Relaxed surfaces of MgH2 (Cmce)

Miller indices refer to the conventional cell with roughly a = 3.0 Å, b = 5.1 Å, c = 7.9 Å. A slab's termination, or an adsorbate's site, needn't be the most stable one. Unless it was free, the lattice is the bulk crystal's, which may come from another functional.

A (001) slab (8 H and 4 Mg atoms), relaxed in r2SCAN+rVV10:
12
Lattice="2.9971 0 0 -1.4825 2.6047 0 0 0 29.3169" pbc="T T F"
H 2.253 0.432 7.156
Mg 0.76 1.301 8.079
H -0.735 2.17 8.997
H 1.5 0.871 11.548
Mg 2.995 0.001 12.467
H 0.01 1.737 13.386
H 2.25 0.435 15.931
Mg 0.755 1.304 16.85
H -0.74 2.173 17.769
H 1.505 0.868 20.32
Mg -1.479 2.603 21.238
H 0.014 1.735 22.161
